Relaxed structures from a DFT study of a free-standing (100) film of 6 cation layers cut from rutile (P42/mnm) TiO2; 2×2 cell, with 3 NH3 taken up on each face per 54 Å² cell

They can include metastable forms, forms that only their symmetry keeps from distorting, and reference structures, such as a clean host or a free molecule. Many lattices were held, and may come from another functional. Learned potentials proposed many of the starting structures, and made any amorphous part.

A film (18 H, 6 N, 48 O and 24 Ti atoms), relaxed in r2SCAN+rVV10:
96
Lattice="5.9013 0 0 0 9.1678 0 0 0 30.6" pbc="T T F"
H 2.948 0.998 7.007
H 2.95 5.875 7.065
H 0.809 5.64 7.164
H 5.088 5.633 7.167
N 5.899 5.924 7.696
H 5.895 6.939 7.799
N 2.948 1.504 7.884
H 2.138 2.125 7.93
H 3.758 2.125 7.93
N 2.949 6.189 8.03
H 2.153 6.817 8.169
H 3.744 6.821 8.168
O 1.489 3.822 8.646
O 4.411 3.821 8.647
O 1.431 8.51 8.631
O 4.469 8.512 8.631
Ti 2.948 0.014 9.522
Ti 0 4.512 9.538
Ti 2.95 4.537 9.536
Ti 0 9.095 9.689
O 1.465 1.094 10.379
O 4.436 1.094 10.378
O 1.45 5.642 10.38
O 4.451 5.642 10.381
O 2.951 7.866 10.936
O 0 3.306 10.98
O 2.951 3.312 10.995
O -0.001 7.873 10.997
Ti 1.482 2.308 11.84
Ti 4.424 2.302 11.832
Ti 1.496 6.827 11.827
Ti 4.406 6.827 11.825
O 0 1.445 12.721
O 2.951 1.442 12.717
O 0.001 6.022 12.724
O 2.951 6.013 12.716
O 1.476 3.74 13.276
O 4.427 3.738 13.275
O 1.478 8.323 13.256
O 4.425 8.322 13.258
Ti 2.955 0 14.146
Ti 0.003 9.165 14.132
Ti 2.96 4.551 14.198
Ti 5.898 4.575 14.166
O 1.476 0.97 15.032
O 4.426 0.97 15.034
O 1.479 5.555 15.033
O 4.424 5.556 15.033
O 0.002 3.259 15.567
O 2.952 3.258 15.568
O 0.004 7.85 15.556
O 2.948 7.851 15.557
Ti 1.474 2.266 16.443
Ti 1.478 6.863 16.405
Ti 4.431 6.895 16.435
Ti 4.435 2.264 16.454
O 0.004 1.439 17.339
O 2.951 1.44 17.338
O 0.001 6.035 17.318
O 2.953 6.036 17.32
O 1.477 3.731 17.874
O 4.427 3.733 17.871
O 1.476 8.306 17.883
O 4.429 8.316 17.873
Ti 0.007 4.594 18.747
Ti 2.95 4.594 18.743
Ti 0.024 9.116 18.786
Ti 2.932 9.12 18.778
O 4.428 0.996 19.601
O 1.476 5.602 19.597
O 4.428 5.594 19.613
O 1.477 0.987 19.663
O 2.96 3.386 20.214
O 5.893 3.386 20.214
O 2.978 7.928 20.215
O 5.876 7.928 20.217
Ti 4.427 2.225 20.905
Ti 1.477 2.314 21.076
Ti 1.477 6.816 21.057
Ti 4.426 6.791 21.057
O 0.015 6.105 21.949
O 2.937 6.104 21.949
O 2.996 1.638 21.965
O 5.857 1.639 21.964
H 0.68 9.106 22.418
H 2.271 9.107 22.419
N 1.476 8.477 22.559
N 1.475 3.794 22.719
H 0.665 4.415 22.673
H 2.286 4.414 22.676
H 4.427 0.058 22.788
N 4.426 8.211 22.895
H 3.614 7.927 23.426
H 5.237 7.926 23.427
H 1.475 8.168 23.526
H 1.473 3.283 23.593

A film (18 H, 6 N, 48 O and 24 Ti atoms), relaxed in r2SCAN+rVV10:
96
Lattice="5.9013 0 0 0 9.1678 0 0 0 30.5" pbc="T T F"
H 2.629 5.577 6.997
H 5.082 0.815 7.065
H 0.639 1.552 7.176
H 1.552 3.619 7.528
H 4.023 6.199 7.643
N 5.685 1.352 7.679
N 3.04 5.982 7.83
H 5.218 2.236 7.918
O 0.099 5.941 7.959
H 2.56 6.865 8.001
H 0.549 6.792 8.107
N 1.526 3.583 8.54
O 4.465 3.793 8.638
O 1.469 8.432 8.604
O 4.334 8.453 8.628
H 1.52 2.615 8.862
Ti 5.898 4.743 9.356
Ti 5.853 9.122 9.458
Ti 3.087 4.575 9.559
Ti 2.922 9.072 9.655
O 1.464 1.119 10.253
O 4.389 1.083 10.317
O 1.507 5.613 10.328
O 4.439 5.643 10.354
O 0.016 3.305 10.94
O 2.937 3.31 10.937
O 5.896 7.859 10.917
O 2.938 7.858 10.976
Ti 1.425 2.35 11.746
Ti 4.443 2.328 11.765
Ti 1.456 6.802 11.769
Ti 4.452 6.884 11.878
O 2.952 1.411 12.658
O 5.897 1.414 12.651
O 0 6.002 12.678
O 2.949 6.006 12.674
O 1.474 3.719 13.236
O 4.422 3.726 13.23
O 1.467 8.298 13.219
O 4.43 8.295 13.215
Ti 2.929 0.049 14.039
Ti 0.028 0.016 14.086
Ti 2.947 4.571 14.123
Ti 0.016 4.568 14.179
O 1.471 0.962 14.967
O 4.426 0.961 14.967
O 1.47 5.544 14.99
O 4.425 5.551 14.991
O 2.951 3.241 15.524
O 5.896 3.241 15.526
O 2.955 7.85 15.516
O 5.894 7.855 15.517
Ti 4.417 2.241 16.346
Ti 4.397 6.93 16.342
Ti 1.48 2.271 16.432
Ti 1.438 6.927 16.453
O 2.948 1.421 17.274
O 5.9 1.418 17.269
O 2.948 6.011 17.278
O 5.898 6.014 17.279
O 1.475 3.712 17.815
O 4.424 3.714 17.814
O 1.474 8.288 17.85
O 4.42 8.285 17.86
Ti 2.987 4.615 18.617
Ti 5.88 4.542 18.695
Ti 2.978 0.009 18.776
Ti 5.858 0.024 18.755
O 1.465 5.57 19.528
O 1.462 1.012 19.562
O 4.441 1.003 19.561
O 4.417 5.575 19.581
O 2.962 3.36 20.128
O 0.03 3.332 20.153
O 2.908 7.948 20.206
O 5.891 7.983 20.264
Ti 1.607 2.296 20.924
Ti 1.442 6.763 20.861
Ti 4.425 2.46 21.124
Ti 4.379 6.817 21.063
H 0.049 0.332 21.633
O 2.989 1.511 21.842
N 0.05 1.301 21.948
O 5.89 6.127 21.913
O 2.859 6.151 21.888
H 4.984 4.492 22.395
O 4.522 3.646 22.535
H 1.083 4.565 22.527
H 3.74 9.121 22.557
N 1.571 3.683 22.672
H 2.556 3.901 22.848
N 4.204 8.24 22.816
H 0.07 1.345 22.96
H 5.058 8.449 23.316
H 3.597 7.719 23.44
H 1.178 3.257 23.503

A film (18 H, 6 N, 48 O and 24 Ti atoms), relaxed in r2SCAN+rVV10:
96
Lattice="5.9013 0 0 0 9.1678 0 0 0 30.4" pbc="T T F"
H 2.371 0.856 6.987
H 2.135 5.392 6.985
H 3.578 6.164 7.073
H 3.798 1.611 7.396
H 4.442 8.259 7.445
N 2.739 5.935 7.592
N 2.872 1.35 7.718
O 5.82 1.355 7.865
H 2.322 2.193 7.909
H 2.257 6.805 7.852
H 5.505 2.26 8.036
O 1.439 3.828 8.537
O 4.478 3.859 8.493
N 4.416 8.191 8.456
O 1.471 8.372 8.581
H 4.47 7.218 8.753
Ti 0.051 0.163 9.263
Ti 2.975 4.528 9.361
Ti 2.864 0.02 9.508
Ti 0.02 4.469 9.542
O 1.464 5.666 10.19
O 4.43 5.686 10.159
O 4.409 1.045 10.253
O 1.474 1.069 10.283
O 2.95 3.287 10.832
O 2.966 7.884 10.846
O 5.899 3.276 10.88
O 5.88 7.886 10.858
Ti 1.438 6.89 11.621
Ti 4.399 2.257 11.707
Ti 4.466 6.902 11.665
Ti 1.5 2.319 11.804
O 2.95 1.425 12.6
O 5.9 1.419 12.59
O 0.003 5.994 12.55
O 2.94 5.999 12.559
O 1.469 3.719 13.132
O 4.427 3.726 13.132
O 1.476 8.3 13.135
O 4.42 8.292 13.145
Ti 5.867 4.583 14.026
Ti 2.927 4.699 13.993
Ti 2.946 9.098 14.044
Ti 0.013 9.165 14.003
O 1.468 0.95 14.886
O 4.425 0.949 14.884
O 1.474 5.557 14.894
O 4.421 5.565 14.891
O 2.949 3.252 15.419
O 5.895 3.259 15.42
O 2.948 7.837 15.445
O 5.897 7.837 15.442
Ti 4.396 2.283 16.223
Ti 1.477 2.277 16.295
Ti 4.453 6.893 16.327
Ti 1.457 6.921 16.37
O 2.945 1.431 17.178
O 5.899 1.428 17.177
O 2.954 6.001 17.194
O 5.891 6.005 17.192
O 1.473 3.713 17.736
O 4.425 3.709 17.733
O 1.475 8.284 17.753
O 4.418 8.288 17.759
Ti 2.984 4.598 18.542
Ti 5.849 0.074 18.644
Ti 5.888 4.503 18.634
Ti 2.965 0.02 18.661
O 1.461 5.565 19.435
O 1.462 1.016 19.473
O 4.437 1.011 19.47
O 4.417 5.566 19.494
O 0.029 3.319 20.083
O 2.962 3.349 20.055
O 2.911 7.958 20.096
O 5.887 7.991 20.156
Ti 1.439 6.779 20.756
Ti 1.61 2.28 20.851
Ti 4.383 6.829 20.955
Ti 4.422 2.446 21.052
H 0.044 0.319 21.54
O 2.988 1.498 21.771
O 5.892 6.133 21.809
O 2.857 6.165 21.782
N 0.049 1.285 21.866
H 4.973 4.493 22.304
H 1.086 4.57 22.411
O 4.523 3.642 22.452
H 3.738 9.108 22.491
N 1.564 3.686 22.582
N 4.208 8.227 22.733
H 2.548 3.901 22.768
H 0.075 1.319 22.878
H 5.061 8.434 23.237
H 3.607 7.688 23.345
H 1.153 3.28 23.415

A film (18 H, 6 N, 48 O and 24 Ti atoms), relaxed in r2SCAN+rVV10:
96
Lattice="5.9013 0 0 0 9.1678 0 0 0 30.5" pbc="T T F"
H 2.629 5.545 6.998
H 3.761 0.779 7.074
H 2.311 1.539 7.165
H 1.434 3.601 7.539
N 3.161 1.334 7.674
H 3.98 6.222 7.676
N 3 5.972 7.838
H 3.64 2.213 7.904
O 0.056 5.914 7.95
H 2.472 6.829 7.998
H 0.447 6.794 8.09
N 1.473 3.564 8.55
O 4.415 3.779 8.64
O 1.452 8.43 8.597
O 4.489 8.435 8.637
H 1.431 2.599 8.875
Ti 5.847 4.713 9.345
Ti 2.967 9.121 9.475
Ti 3.039 4.579 9.573
Ti 0.009 9.053 9.641
O 1.483 1.104 10.264
O 4.446 1.077 10.311
O 1.48 5.604 10.325
O 4.419 5.627 10.36
O 0.015 3.298 10.949
O 2.938 3.295 10.936
O 2.956 7.851 10.918
O 0.011 7.843 10.97
Ti 4.449 2.31 11.746
Ti 1.431 2.351 11.772
Ti 1.498 6.793 11.767
Ti 4.411 6.872 11.881
O 0 1.402 12.655
O 2.961 1.405 12.661
O 0.005 5.994 12.673
O 2.951 5.997 12.682
O 1.484 3.712 13.237
O 4.424 3.716 13.233
O 1.478 8.29 13.218
O 4.434 8.284 13.217
Ti 2.936 0.049 14.043
Ti 0.032 9.164 14.083
Ti 2.96 4.541 14.156
Ti 5.883 4.58 14.153
O 1.478 0.951 14.97
O 4.433 0.951 14.968
O 1.478 5.541 14.992
O 4.43 5.535 14.993
O 0.007 3.232 15.524
O 2.952 3.232 15.53
O 0.002 7.844 15.518
O 2.958 7.841 15.518
Ti 4.431 2.214 16.366
Ti 1.473 2.275 16.413
Ti 1.438 6.859 16.395
Ti 4.396 6.981 16.406
O 0.001 1.407 17.27
O 2.958 1.413 17.275
O 0.009 6.004 17.282
O 2.951 6.001 17.282
O 1.481 3.7 17.821
O 4.431 3.707 17.812
O 1.481 8.277 17.859
O 4.428 8.281 17.851
Ti 2.978 4.595 18.61
Ti 5.878 4.539 18.707
Ti 2.906 0.02 18.785
Ti 0.027 9.164 18.752
O 1.476 5.554 19.535
O 1.464 0.999 19.556
O 4.447 0.997 19.567
O 4.428 5.567 19.582
O 2.969 3.345 20.127
O 0.004 3.325 20.159
O 2.936 7.941 20.211
O 0.004 7.971 20.258
Ti 4.356 2.302 20.912
Ti 1.476 6.744 20.876
Ti 4.409 6.816 21.046
Ti 1.539 2.433 21.141
H 0.061 0.318 21.63
O 2.972 1.499 21.845
N 0.013 1.286 21.945
O 0.028 6.131 21.918
O 2.899 6.126 21.882
H 1.025 4.497 22.417
O 1.431 3.623 22.548
H 4.914 4.532 22.53
H 3.746 9.101 22.574
N 4.383 3.673 22.668
H 3.402 3.919 22.828
N 4.218 8.222 22.822
H 0.059 1.332 22.956
H 5.07 8.433 23.326
H 3.616 7.687 23.438
H 4.746 3.227 23.502
